Relaxed structures from a DFT study of interstitial H in amorphous Ga-Zn oxide (Ga:Zn = 1:5)

They can include metastable forms and reference structures, such as a clean host or a free molecule. Learned potentials proposed many of the starting structures, and made any amorphous part.

A periodic cell (Ga12HO78Zn60, charge +1), relaxed in r2SCAN:
151
Lattice="12.428 0 0 0 12.428 0 0 0 12.428" pbc="T T T"
O 8.963 8.967 0.024
Zn 2.92 1.658 0.105
Zn 4.778 9.339 0.075
O 5.86 7.682 0.177
O 3.185 3.61 0.387
O 0.176 8.169 0.459
O 9.78 3.513 0.617
Zn 5.899 5.693 0.594
Zn 2.67 11.434 0.615
O 0.656 11.636 0.628
O 6.24 3.641 0.68
Zn 6.585 12.159 0.684
Zn 7.568 7.879 1.058
Zn 8.03 2.767 1.185
Zn 9.45 5.42 1.237
O 8.583 11.826 1.221
Zn 1.886 4.691 1.343
O 12.421 4.942 1.342
Zn 0.216 9.89 1.376
Ga 9.211 10.15 1.465
O 2.282 6.835 1.649
O 3.749 10.012 1.593
O 7.724 6.023 1.663
O 2.686 0.679 1.805
Zn 4.668 3.6 1.919
Zn 0.255 6.848 1.928
Zn 11.189 3.56 1.967
Zn 0.747 0.534 2.114
O 10.88 10.13 2.169
O 5.147 5.408 2.506
Zn 2.698 8.619 2.473
O 8.069 9.161 2.504
O 6.014 12.262 2.511
O 12.225 2.18 2.77
Zn 4.266 0.759 2.969
O 8.113 2.195 2.996
Zn 4.947 10.645 2.957
Zn 8 0.209 3.097
Zn 3.45 6.054 3.11
O 1.155 9.577 3.148
O 2.439 4.351 3.238
O 10.068 4.698 3.243
Zn 6.896 5.544 3.439
O 11.815 7.103 3.543
O 4.764 2.557 3.613
Ga 11.144 10.959 3.775
O 0.184 12.137 3.838
Zn 0.876 3.391 3.898
O 3.57 7.745 3.997
Zn 11.169 1.175 4.091
O 9.718 12.123 4.091
Ga 7.662 9.023 4.234
Zn 6.577 2.319 4.323
Zn 9.05 3.38 4.313
Zn 1.971 11.057 4.256
O 3.837 11.782 4.314
H 2.172 1.191 4.434
O 5.991 9.83 4.384
Ga 11.067 5.732 4.457
O 7.043 7.228 4.47
Zn 0.156 8.505 4.626
Zn 3.489 3.499 4.731
Zn 5.283 7.983 4.815
O 2.011 2 4.94
O 7.27 4.151 4.9
O 7.103 0.582 5.111
O 12.281 4.441 5.181
O 11.315 9.884 5.219
O 10.127 2.096 5.398
Zn 5.785 11.586 5.35
Zn 2.712 8.17 5.725
O 8.585 9.037 5.807
O 1.961 9.95 5.845
Zn 8.919 0.487 5.903
O 10.233 6.503 5.879
Zn 8.422 7.006 5.947
O 1.021 7.326 6.022
O 2.865 4.365 6.305
Zn 1.198 5.371 6.388
Zn 11.39 3.163 6.511
Ga 10.021 9.938 6.513
O 4.429 7.918 6.572
Zn 1.957 1.605 6.835
Zn 7.074 4.368 6.869
O 5.93 10.93 7.177
O 7.24 6.365 7.307
O 9.208 11.461 7.281
O 10.016 4.144 7.422
O 1.146 12.348 7.417
Zn 5.166 6.459 7.509
Ga 1.906 10.708 7.463
O 0.485 2.668 7.701
O 7.607 2.663 7.727
Zn 10.616 5.915 7.723
Zn 0.299 7.801 7.759
Zn 5.018 9.325 7.81
Zn 3.68 3.71 7.934
O 11.084 9.202 7.896
O 3.593 1.546 8.009
O 5.347 4.64 7.979
Zn 4.591 12.23 8.037
O 0.164 5.834 8.116
Zn 12.207 0.946 8.386
O 3.534 10.595 8.37
O 10.328 1.467 8.469
Ga 9.256 2.951 8.53
Zn 7.441 11.043 8.48
O 1.213 9.412 8.764
Zn 6.471 1.775 8.898
O 9.452 6.754 9.042
Ga 7.452 7.257 8.97
O 5.544 7.816 9.009
Zn 0.563 4.132 9.126
Zn 9.889 12.182 9.123
O 7.927 9.106 9.251
O 6.029 0.001 9.355
Zn 9.809 8.599 9.367
Ga 12.031 10.094 9.364
O 2.555 3.773 9.578
Zn 2.606 1.717 9.65
O 11.859 11.867 9.673
Zn 5.984 4.717 9.9
Zn 2.831 9.803 10.075
O 5.594 2.878 10.172
O 9.052 3.545 10.279
O 8.601 11.548 10.313
O 7.253 6.054 10.391
Zn 9.137 5.519 10.579
O 11.132 9.179 10.605
O 11.86 3.817 10.664
Zn 5.01 7.33 10.797
Zn 4.994 11.946 10.922
O 1.62 1.349 11.142
Zn 7.808 9.928 11.102
Ga 3.029 4.621 11.171
O 4.645 5.466 11.228
O 3.261 11.229 11.249
Ga 10.436 2.894 11.348
O 3.387 8.405 11.269
Zn 0.045 0.252 11.466
O 1.59 5.724 11.488
O 10.742 1.136 11.702
Ga 5.967 2.318 11.84
Zn 12.134 5.307 11.828
Zn 9.059 0.234 11.879
O 6.17 10.625 11.927
O 10.326 6.178 12.053
Zn 10.783 8.08 12.108
Zn 1.973 7.495 12.173
O 4.773 0.996 12.265
O 7.513 1.385 12.267

A periodic cell (Ga12HO78Zn60, charge +1), relaxed in HSE06:
151
Lattice="12.428 0 0 0 12.428 0 0 0 12.428" pbc="T T T"
O 8.97 8.978 0.031
Zn 2.922 1.665 0.105
Zn 4.765 9.355 0.064
O 5.858 7.695 0.172
O 3.181 3.616 0.383
O 0.17 8.174 0.464
O 9.782 3.513 0.614
Zn 5.905 5.704 0.594
Zn 2.672 11.434 0.623
O 0.657 11.63 0.629
O 6.242 3.641 0.686
Zn 6.594 12.159 0.697
Zn 7.565 7.888 1.053
Zn 8.032 2.765 1.184
Zn 9.452 5.42 1.235
O 8.591 11.824 1.226
Zn 1.888 4.709 1.337
O 12.42 4.944 1.347
Zn 0.205 9.892 1.39
Ga 9.211 10.15 1.472
O 3.75 10.006 1.601
O 7.729 6.032 1.659
O 2.276 6.84 1.651
O 2.685 0.683 1.8
Zn 4.67 3.607 1.92
Zn 0.251 6.851 1.929
Zn 11.19 3.561 1.963
Zn 0.751 0.533 2.113
O 10.873 10.137 2.181
O 5.148 5.413 2.5
Zn 2.701 8.621 2.482
O 8.074 9.16 2.506
O 6.013 12.263 2.516
O 12.226 2.182 2.768
Zn 4.262 0.759 2.976
O 8.115 2.197 2.996
Zn 4.945 10.653 2.963
Zn 8.005 0.215 3.1
Zn 3.453 6.063 3.099
O 2.441 4.358 3.232
O 10.07 4.694 3.24
O 1.153 9.569 3.156
Zn 6.893 5.554 3.435
O 11.805 7.096 3.543
O 4.762 2.557 3.61
Ga 11.15 10.962 3.78
O 0.186 12.136 3.833
Zn 0.879 3.396 3.891
O 3.576 7.744 3.997
Zn 11.168 1.174 4.078
O 9.728 12.125 4.092
Ga 7.664 9.014 4.228
Zn 6.576 2.318 4.313
Zn 9.046 3.381 4.314
Zn 1.967 11.05 4.267
O 3.834 11.781 4.312
H 2.162 1.198 4.43
O 6.005 9.831 4.38
Ga 11.061 5.727 4.452
O 7.036 7.232 4.472
Zn 0.141 8.497 4.625
Zn 3.477 3.497 4.722
Zn 5.281 8.004 4.824
O 2.006 2 4.938
O 7.267 4.149 4.9
O 7.111 0.585 5.111
O 12.281 4.444 5.172
O 11.316 9.891 5.22
O 10.138 2.098 5.39
Zn 5.807 11.579 5.352
Zn 2.714 8.172 5.718
O 8.599 9.035 5.789
Zn 8.93 0.489 5.896
O 10.213 6.476 5.869
O 1.974 9.953 5.857
Zn 8.413 7.014 5.952
O 1.024 7.333 6.023
O 2.864 4.372 6.298
Zn 1.193 5.377 6.379
Zn 11.399 3.163 6.506
Ga 10.022 9.939 6.507
O 4.427 7.916 6.574
Zn 1.951 1.591 6.832
Zn 7.064 4.365 6.871
O 5.919 10.928 7.18
O 7.239 6.367 7.315
O 9.205 11.452 7.274
O 10.043 4.13 7.442
O 1.139 12.338 7.413
Zn 5.175 6.47 7.522
Ga 1.901 10.705 7.47
O 0.489 2.657 7.708
O 7.611 2.674 7.744
Zn 10.613 5.909 7.714
Zn 0.327 7.798 7.769
Zn 5.002 9.323 7.81
Zn 3.673 3.717 7.924
O 11.08 9.206 7.888
O 3.586 1.548 8
O 5.34 4.643 7.977
Zn 4.583 12.225 8.047
O 0.166 5.838 8.115
Zn 12.195 0.933 8.373
O 3.522 10.594 8.378
O 10.318 1.451 8.452
Ga 9.265 2.942 8.529
Zn 7.437 11.039 8.476
O 1.206 9.416 8.767
Zn 6.473 1.784 8.914
O 9.445 6.747 9.033
Ga 7.448 7.254 8.978
O 5.545 7.818 9.015
Zn 0.555 4.133 9.124
Zn 9.892 12.169 9.116
O 6.023 0.006 9.348
Zn 9.805 8.587 9.343
O 7.924 9.1 9.257
Ga 12.019 10.083 9.358
Zn 2.601 1.747 9.644
O 2.557 3.786 9.579
O 11.855 11.851 9.669
Zn 5.971 4.721 9.899
Zn 2.828 9.806 10.083
O 5.607 2.882 10.19
O 9.072 3.538 10.273
O 8.599 11.554 10.309
O 7.254 6.05 10.389
Zn 9.136 5.514 10.569
O 11.131 9.151 10.584
O 11.869 3.808 10.673
Zn 4.997 7.331 10.802
Zn 5.014 11.951 10.937
O 1.636 1.324 11.135
Zn 7.816 9.934 11.104
Ga 3.029 4.625 11.173
O 4.64 5.467 11.225
O 3.374 8.398 11.265
O 3.295 11.201 11.273
Ga 10.441 2.892 11.35
Zn 0.047 0.248 11.464
O 1.59 5.717 11.499
O 10.742 1.137 11.695
Zn 12.13 5.298 11.834
Zn 9.058 0.235 11.881
Ga 5.971 2.321 11.853
O 6.181 10.63 11.938
O 10.324 6.177 12.05
Zn 10.78 8.08 12.103
Zn 1.959 7.492 12.172
O 4.776 1.006 12.265
O 7.512 1.384 12.274

A periodic cell (Ga12O78Zn60), relaxed in r2SCAN:
150
Lattice="12.428 0 0 0 12.428 0 0 0 12.428" pbc="T T T"
Zn 2.915 1.629 0.113
Zn 4.775 9.326 0.109
O 5.838 7.652 0.175
O 3.163 3.586 0.385
O 0.158 8.131 0.434
O 9.785 3.466 0.612
Zn 5.868 5.645 0.586
Zn 2.66 11.439 0.65
O 0.626 11.593 0.61
O 6.233 3.586 0.689
Zn 6.605 12.116 0.702
Zn 7.549 7.829 1.049
O 8.672 11.771 1.117
Zn 8.033 2.703 1.177
Zn 9.43 5.369 1.213
O 12.415 4.917 1.305
Zn 1.863 4.611 1.383
Zn 0.211 9.847 1.363
Ga 9.216 10.084 1.414
O 7.707 5.973 1.647
O 2.283 6.851 1.633
O 3.762 10.047 1.614
O 2.585 0.695 1.819
Zn 4.677 3.525 1.943
Zn 0.274 6.819 1.917
Zn 11.195 3.55 1.981
Zn 0.665 0.503 2.098
O 10.869 10.044 2.159
O 5.126 5.368 2.479
Zn 2.725 8.641 2.479
O 8.081 9.111 2.475
O 6.232 12.208 2.551
O 12.187 2.147 2.783
Zn 8.081 0.133 3.04
O 8.122 2.135 2.99
Zn 4.91 10.893 2.951
Zn 3.437 6.038 3.079
O 1.136 9.544 3.14
O 10.047 4.657 3.235
O 2.392 4.371 3.258
Zn 6.864 5.506 3.433
O 11.803 7.051 3.52
Zn 3.46 1.016 3.562
O 4.707 2.569 3.654
Ga 11.1 10.897 3.753
O 0.12 12.084 3.823
Zn 0.928 3.232 3.982
O 3.542 7.715 3.992
Zn 11.152 1.131 4.106
O 9.691 12.074 4.09
Zn 6.519 2.192 4.236
Ga 7.623 9.011 4.196
Zn 9.011 3.339 4.308
Zn 1.88 11.043 4.293
Ga 11.063 5.679 4.441
O 6.999 7.215 4.437
O 5.965 9.835 4.354
O 3.762 11.721 4.367
Zn 0.135 8.463 4.598
O 2.181 1.975 4.84
Zn 3.462 3.589 4.796
Zn 5.248 8.018 4.797
O 7.24 4.103 4.868
O 7.066 0.609 5.245
O 12.279 4.395 5.17
O 11.286 9.832 5.202
O 10.11 2.063 5.399
Zn 5.884 11.531 5.37
Zn 2.683 8.119 5.719
O 10.196 6.454 5.846
O 8.557 9.007 5.772
Zn 8.893 0.488 5.922
Zn 8.384 6.975 5.903
O 1.911 9.894 5.854
O 0.976 7.303 6.007
O 2.924 4.544 6.347
Zn 1.17 5.355 6.373
Zn 11.402 3.121 6.5
Ga 9.993 9.899 6.492
O 4.407 7.887 6.563
Zn 1.97 1.493 6.65
Zn 7.039 4.313 6.83
O 5.925 10.871 7.201
O 7.213 6.326 7.274
O 9.203 11.428 7.261
O 10.041 4.104 7.424
O 1.151 12.308 7.396
Zn 5.121 6.395 7.469
Ga 1.896 10.661 7.466
O 0.527 2.624 7.654
O 7.61 2.643 7.737
Zn 10.594 5.891 7.692
Zn 0.278 7.773 7.75
Zn 5.001 9.272 7.82
Zn 3.654 3.662 7.912
O 11.059 9.167 7.882
O 3.562 1.514 7.965
O 5.34 4.583 7.97
Zn 4.572 12.203 8.018
O 0.138 5.81 8.109
Zn 12.234 0.927 8.362
O 10.344 1.438 8.443
O 3.521 10.559 8.377
Ga 9.263 2.919 8.523
Zn 7.422 11.022 8.497
O 1.196 9.373 8.771
Zn 6.454 1.753 8.887
Ga 7.42 7.205 8.943
O 9.43 6.718 9.017
O 5.51 7.747 8.996
Zn 0.564 4.096 9.09
Zn 9.903 12.146 9.078
O 7.891 9.053 9.241
Zn 9.774 8.564 9.349
Ga 12.008 10.056 9.352
O 5.992 12.414 9.352
Zn 2.567 1.681 9.6
O 2.546 3.741 9.57
O 11.863 11.834 9.643
Zn 5.959 4.681 9.89
Zn 2.817 9.791 10.092
O 5.586 2.844 10.18
O 8.584 11.502 10.243
O 9.058 3.51 10.272
O 7.239 6.011 10.374
O 11.867 3.784 10.639
Zn 9.123 5.484 10.556
O 11.091 9.157 10.591
Zn 4.992 7.304 10.799
Zn 4.97 11.923 10.928
O 1.623 1.32 11.124
Zn 7.79 9.889 11.087
Ga 3.008 4.591 11.169
O 4.631 5.433 11.229
Ga 10.445 2.869 11.34
O 3.388 8.395 11.277
O 3.233 11.214 11.269
Zn 0.053 0.219 11.444
O 1.581 5.721 11.432
O 10.745 1.104 11.65
Zn 9.06 0.198 11.806
Ga 5.957 2.269 11.844
Zn 12.141 5.282 11.797
O 6.165 10.602 11.914
O 10.315 6.128 12.028
Zn 10.774 8.027 12.082
O 7.515 1.341 12.241
Zn 1.973 7.467 12.166
O 4.757 0.957 12.267
O 8.942 8.895 12.413

A periodic cell (Ga12HO78Zn60, charge -1), relaxed in r2SCAN:
151
Lattice="12.428 0 0 0 12.428 0 0 0 12.428" pbc="T T T"
Zn 2.862 1.672 0.003
O 5.793 7.649 0.198
Zn 4.771 9.346 0.214
O 3.116 3.633 0.316
O 0.143 8.098 0.41
Zn 5.88 5.63 0.522
O 9.766 3.442 0.606
O 6.236 3.633 0.606
O 0.552 11.562 0.556
Zn 2.632 11.435 0.683
Zn 6.552 12.189 0.864
Zn 7.554 7.8 0.975
Zn 7.983 2.757 1.245
Zn 9.459 5.371 1.223
O 8.604 11.745 1.21
O 0.031 4.91 1.289
Zn 0.193 9.818 1.319
Zn 1.911 4.64 1.436
Ga 9.205 10.061 1.442
O 7.705 5.954 1.583
O 2.299 6.83 1.639
O 2.436 0.749 1.66
O 3.78 10.113 1.694
Zn 4.635 3.479 1.829
Zn 0.282 6.822 1.92
Zn 0.557 0.504 2.023
Zn 11.213 3.553 1.956
O 10.864 9.98 2.147
O 5.133 5.268 2.446
O 8.069 9.028 2.428
Zn 2.754 8.659 2.5
H 4.514 2.143 2.745
O 6.198 12.382 2.738
O 12.203 2.18 2.797
O 7.942 2.182 3.058
Zn 3.503 6.039 3.101
O 1.093 9.477 3.098
Zn 8.182 0.152 3.188
O 10.045 4.658 3.168
Zn 4.891 10.977 3.212
O 2.522 4.339 3.296
Zn 3.26 1.113 3.396
Zn 6.867 5.492 3.357
O 11.75 7.058 3.484
Ga 11.139 10.885 3.713
O 0.148 12.08 3.765
Zn 0.958 3.308 3.975
O 3.566 7.71 3.999
O 9.851 12.138 3.981
Zn 11.162 1.157 4.122
Zn 6.197 1.549 4.08
Ga 7.644 8.866 4.146
Zn 1.792 11.023 4.237
O 3.503 11.851 4.204
Zn 8.943 3.331 4.282
Ga 11.004 5.695 4.412
O 6.96 7.177 4.424
O 5.995 9.805 4.361
Zn 0.086 8.454 4.58
O 2.209 2.056 4.804
Zn 3.568 3.589 4.929
Zn 5.25 8.046 4.885
O 7.594 4.553 4.985
O 12.273 4.46 5.132
O 7.383 0.391 5.232
O 5.258 2.771 5.203
O 11.278 9.851 5.2
O 10.139 2.16 5.396
O 8.411 9.594 5.618
Zn 2.659 8.099 5.715
Zn 6.889 11.046 5.671
Zn 8.197 6.258 5.834
O 10.097 6.495 5.787
O 1.922 9.889 5.818
O 0.923 7.337 5.992
Zn 8.906 0.849 6.351
Zn 6.518 3.631 6.39
O 2.866 4.625 6.41
Zn 1.136 5.403 6.391
Zn 11.43 3.206 6.475
Ga 9.97 10.038 6.477
Zn 2.026 1.479 6.593
O 4.349 7.874 6.606
O 7.135 6.773 7.286
O 5.994 10.803 7.344
O 1.134 12.317 7.31
Zn 5.213 6.393 7.449
Ga 1.901 10.677 7.417
O 9.211 11.491 7.412
O 10.099 4.171 7.468
O 7.7 2.376 7.565
O 0.533 2.637 7.625
Zn 10.541 6.006 7.652
Zn 0.26 7.816 7.746
O 3.562 1.497 7.946
Zn 3.665 3.7 7.898
O 5.425 4.533 7.871
Zn 4.97 9.245 7.866
O 11.012 9.216 7.862
Zn 4.613 12.192 7.982
O 0.091 5.862 8.105
Zn 12.205 0.939 8.258
O 10.285 1.445 8.313
O 3.504 10.588 8.364
Ga 9.245 2.976 8.472
O 1.179 9.409 8.742
Zn 7.427 11.037 8.68
Zn 6.512 1.698 8.857
O 9.439 6.777 9.045
Ga 7.379 7.324 9.001
Zn 0.531 4.124 9.056
O 5.438 7.778 9.08
Zn 9.906 12.22 9.203
Ga 11.988 10.096 9.306
Zn 9.754 8.629 9.36
O 7.873 9.123 9.4
O 5.96 12.413 9.408
Zn 2.505 1.682 9.517
O 2.53 3.752 9.533
O 11.87 11.881 9.591
Zn 5.996 4.727 9.806
O 5.748 2.87 10.109
Zn 2.808 9.849 10.098
O 9.015 3.511 10.228
O 7.245 6.051 10.383
O 8.572 11.579 10.359
Zn 9.122 5.511 10.53
O 11.828 3.807 10.616
O 11.098 9.226 10.59
Zn 4.899 7.335 10.842
O 1.55 1.365 11.039
Zn 4.942 11.947 10.99
Ga 2.972 4.631 11.116
O 4.62 5.429 11.146
Zn 7.755 9.972 11.209
Ga 10.408 2.889 11.32
O 1.56 5.786 11.334
O 3.354 8.479 11.342
O 3.178 11.284 11.277
Zn 0.041 0.213 11.402
O 10.71 1.109 11.581
Ga 5.989 2.289 11.791
Zn 12.157 5.292 11.784
Zn 9.043 0.231 11.946
O 10.319 6.123 12.024
Zn 10.77 8.029 12.034
O 6.133 10.677 12.054
O 4.728 1.047 12.235
Zn 1.954 7.481 12.17
O 7.486 1.343 12.348
O 8.952 8.906 12.404

A periodic cell (Ga12HO78Zn60, charge -1), relaxed in HSE06:
151
Lattice="12.428 0 0 0 12.428 0 0 0 12.428" pbc="T T T"
Zn 2.854 1.682 0.002
O 5.795 7.66 0.192
Zn 4.763 9.358 0.199
O 3.106 3.641 0.311
O 0.138 8.105 0.414
Zn 5.885 5.638 0.53
O 9.767 3.443 0.606
O 6.236 3.634 0.615
O 0.552 11.556 0.554
Zn 2.634 11.437 0.683
Zn 6.575 12.182 0.874
Zn 7.55 7.811 0.978
Zn 7.98 2.753 1.246
Zn 9.461 5.372 1.221
O 8.618 11.746 1.211
O 0.027 4.916 1.293
Zn 0.181 9.822 1.333
Zn 1.91 4.66 1.43
Ga 9.206 10.064 1.451
O 7.711 5.965 1.581
O 2.292 6.83 1.639
O 2.431 0.751 1.654
O 3.777 10.104 1.693
Zn 4.626 3.489 1.828
Zn 0.275 6.829 1.92
Zn 0.557 0.5 2.021
Zn 11.214 3.555 1.956
O 10.857 9.982 2.162
O 5.135 5.276 2.443
O 8.068 9.035 2.431
Zn 2.753 8.658 2.507
O 6.201 12.382 2.739
H 4.514 2.15 2.763
O 12.201 2.18 2.793
O 7.948 2.186 3.061
Zn 3.502 6.04 3.092
O 1.091 9.467 3.103
Zn 8.186 0.162 3.197
O 10.049 4.659 3.166
Zn 4.89 10.983 3.211
O 2.53 4.335 3.284
Zn 3.243 1.105 3.397
Zn 6.866 5.506 3.356
O 11.749 7.051 3.49
Ga 11.14 10.887 3.72
O 0.146 12.075 3.759
Zn 0.965 3.31 3.968
O 3.57 7.707 3.996
O 9.857 12.136 3.976
Zn 11.159 1.155 4.109
Zn 6.211 1.551 4.092
Ga 7.64 8.871 4.143
Zn 1.784 11.014 4.248
O 3.494 11.842 4.195
Zn 8.942 3.339 4.284
Ga 11.003 5.691 4.41
O 6.96 7.187 4.423
O 6.001 9.809 4.358
Zn 0.074 8.448 4.586
O 2.2 2.053 4.807
Zn 3.564 3.572 4.93
Zn 5.25 8.059 4.88
O 7.591 4.559 4.985
O 12.274 4.46 5.125
O 7.397 0.385 5.236
O 5.261 2.77 5.208
O 11.278 9.856 5.204
O 10.147 2.162 5.388
O 8.421 9.588 5.605
Zn 2.666 8.107 5.707
Zn 6.9 11.039 5.679
Zn 8.189 6.265 5.83
O 10.093 6.474 5.784
O 1.925 9.889 5.831
O 0.935 7.34 5.995
Zn 8.916 0.852 6.357
Zn 6.513 3.635 6.393
O 2.854 4.612 6.404
Zn 1.133 5.407 6.381
Zn 11.432 3.208 6.47
Ga 9.969 10.031 6.473
Zn 2.019 1.48 6.602
O 4.354 7.875 6.6
O 7.143 6.783 7.293
O 5.992 10.797 7.342
O 1.127 12.309 7.306
Ga 1.896 10.677 7.423
O 9.206 11.47 7.411
O 10.12 4.157 7.489
Zn 5.227 6.409 7.461
O 7.699 2.385 7.575
O 0.526 2.625 7.637
Zn 10.541 5.995 7.649
Zn 0.293 7.81 7.756
O 3.559 1.498 7.941
Zn 3.661 3.713 7.897
O 5.418 4.543 7.874
Zn 4.963 9.243 7.86
O 11.011 9.213 7.855
Zn 4.609 12.184 7.981
O 0.095 5.864 8.104
Zn 12.187 0.923 8.241
O 10.264 1.424 8.284
O 3.496 10.585 8.363
Ga 9.248 2.966 8.471
O 1.173 9.414 8.745
Zn 7.424 11.026 8.677
Zn 6.515 1.703 8.872
O 9.438 6.769 9.038
Ga 7.378 7.326 9.007
Zn 0.522 4.123 9.059
O 5.441 7.782 9.084
Zn 9.904 12.203 9.194
Zn 9.754 8.616 9.336
Ga 11.978 10.085 9.298
O 7.876 9.119 9.407
O 5.955 12.414 9.395
Zn 2.503 1.705 9.512
O 2.532 3.761 9.537
O 11.86 11.866 9.584
Zn 5.989 4.733 9.807
O 5.777 2.878 10.125
Zn 2.813 9.851 10.101
O 9.032 3.505 10.222
O 7.247 6.053 10.378
O 8.567 11.587 10.358
Zn 9.121 5.51 10.521
O 11.833 3.8 10.628
O 11.096 9.206 10.571
Zn 4.894 7.331 10.844
O 1.558 1.346 11.029
Zn 4.96 11.958 11.002
Ga 2.97 4.637 11.117
O 4.614 5.429 11.145
Zn 7.769 9.978 11.211
Ga 10.411 2.889 11.324
O 1.557 5.784 11.335
O 3.345 8.47 11.335
O 3.206 11.264 11.29
Zn 0.039 0.211 11.396
O 10.709 1.113 11.579
Ga 5.991 2.295 11.803
Zn 12.154 5.287 11.79
Zn 9.042 0.235 11.944
O 10.316 6.125 12.021
Zn 10.768 8.032 12.031
O 6.143 10.681 12.059
O 4.719 1.067 12.218
Zn 1.943 7.478 12.168
O 7.481 1.342 12.354
O 8.958 8.917 12.415

A periodic cell (Ga12HO78Zn60, charge +1), relaxed in r2SCAN:
151
Lattice="12.428 0 0 0 12.428 0 0 0 12.428" pbc="T T T"
Zn 2.924 1.651 0.028
O 8.94 8.931 0.03
Zn 4.694 9.391 0
O 5.796 7.702 0.169
O 3.154 3.592 0.36
O 0.15 8.153 0.452
O 9.785 3.504 0.614
Zn 5.846 5.699 0.592
Zn 2.654 11.419 0.637
O 0.643 11.605 0.636
O 6.223 3.645 0.694
Zn 6.584 12.194 0.7
Zn 7.511 7.864 1.02
Zn 8.025 2.798 1.184
Zn 9.445 5.415 1.224
O 8.585 11.838 1.226
O 12.411 4.938 1.306
Zn 1.851 4.608 1.379
Zn 0.166 9.869 1.374
Ga 9.149 10.134 1.447
O 2.686 0.68 1.713
O 7.719 6.03 1.655
O 2.271 6.831 1.652
O 3.794 10.016 1.667
Zn 4.635 3.605 1.939
Zn 0.259 6.829 1.923
Zn 11.205 3.562 1.977
Zn 0.79 0.549 2.135
O 10.803 10.037 2.173
O 5.132 5.42 2.498
Zn 2.703 8.611 2.479
O 7.881 9.245 2.455
O 6.001 12.253 2.556
O 12.229 2.168 2.752
Zn 5.185 10.534 2.838
Zn 4.243 0.749 2.888
O 8.112 2.2 2.988
Zn 8.055 0.234 3.095
Zn 3.414 6.023 3.133
O 1.115 9.523 3.131
O 2.452 4.312 3.224
O 10.059 4.68 3.231
Zn 6.879 5.518 3.419
O 11.765 7.077 3.51
O 4.785 2.523 3.587
Ga 11.06 10.916 3.752
O 0.08 12.095 3.773
Zn 0.95 3.222 3.997
O 3.579 7.731 3.996
Zn 11.177 1.162 4.068
O 9.689 12.107 4.112
Ga 7.657 8.974 4.205
Zn 6.571 2.316 4.303
Zn 9.052 3.375 4.317
Zn 1.747 11.046 4.258
Ga 11.076 5.692 4.446
O 5.987 9.856 4.444
O 3.407 12.107 4.374
O 7.026 7.214 4.455
Zn 0.107 8.458 4.601
H 2.951 0.524 4.664
Zn 3.451 3.398 4.763
Zn 5.274 7.94 4.846
O 2.106 1.946 4.918
O 7.273 4.149 4.892
O 7.218 0.625 5.146
O 12.306 4.424 5.162
O 11.3 9.864 5.207
O 10.168 2.107 5.378
Zn 6.301 11.466 5.511
Zn 2.692 8.168 5.704
O 8.576 9.027 5.771
O 1.964 9.951 5.842
O 10.225 6.479 5.858
Zn 8.418 6.978 5.948
Zn 9.035 0.54 5.979
O 0.998 7.326 5.996
O 2.953 4.503 6.28
Zn 1.225 5.37 6.351
Zn 11.434 3.168 6.506
Ga 10.015 9.918 6.509
O 4.402 7.909 6.583
Zn 1.922 1.557 6.73
Zn 7.049 4.359 6.861
O 7.208 6.365 7.288
O 5.972 10.872 7.268
O 9.206 11.43 7.281
O 10.034 4.12 7.414
O 1.142 12.334 7.448
Zn 5.113 6.421 7.501
Ga 1.905 10.701 7.461
O 0.493 2.648 7.723
O 7.603 2.66 7.715
Zn 10.621 5.896 7.703
Zn 0.297 7.785 7.744
Zn 4.993 9.289 7.844
Zn 3.657 3.692 7.885
O 11.074 9.171 7.888
O 3.589 1.541 7.957
O 5.343 4.612 7.988
Zn 4.577 12.232 8.036
O 0.165 5.825 8.093
Zn 12.2 0.939 8.391
O 10.291 1.414 8.37
O 3.531 10.592 8.383
Ga 9.26 2.929 8.51
Zn 7.442 11.037 8.588
O 1.203 9.405 8.763
Zn 6.446 1.8 8.887
O 9.433 6.721 9.013
Ga 7.426 7.228 8.966
O 5.521 7.776 9.012
Zn 0.567 4.139 9.115
Zn 9.89 12.158 9.125
O 7.913 9.069 9.28
O 6.009 0.024 9.359
Zn 9.798 8.555 9.361
Ga 12.011 10.072 9.355
Zn 2.557 1.715 9.563
O 2.552 3.759 9.56
O 11.836 11.846 9.668
Zn 5.957 4.711 9.904
Zn 2.803 9.772 10.066
O 5.58 2.873 10.186
O 9.062 3.512 10.261
O 8.584 11.53 10.312
O 7.245 6.031 10.392
Zn 9.125 5.49 10.558
O 11.098 9.174 10.601
O 11.874 3.78 10.659
Zn 4.974 7.313 10.8
Zn 5.023 11.95 10.934
O 1.654 1.223 11.073
Zn 7.793 9.893 11.119
Ga 3.003 4.615 11.158
O 4.627 5.449 11.237
O 3.337 8.351 11.238
Ga 10.44 2.885 11.352
O 1.562 5.724 11.417
O 3.393 11.054 11.354
Zn 0.034 0.215 11.47
O 10.733 1.115 11.666
Zn 12.125 5.298 11.8
Zn 9.043 0.238 11.871
Ga 5.963 2.327 11.851
O 10.311 6.158 12.025
O 6.199 10.634 11.967
Zn 10.769 8.057 12.101
Zn 1.94 7.46 12.177
O 4.796 0.98 12.284
O 7.515 1.397 12.277
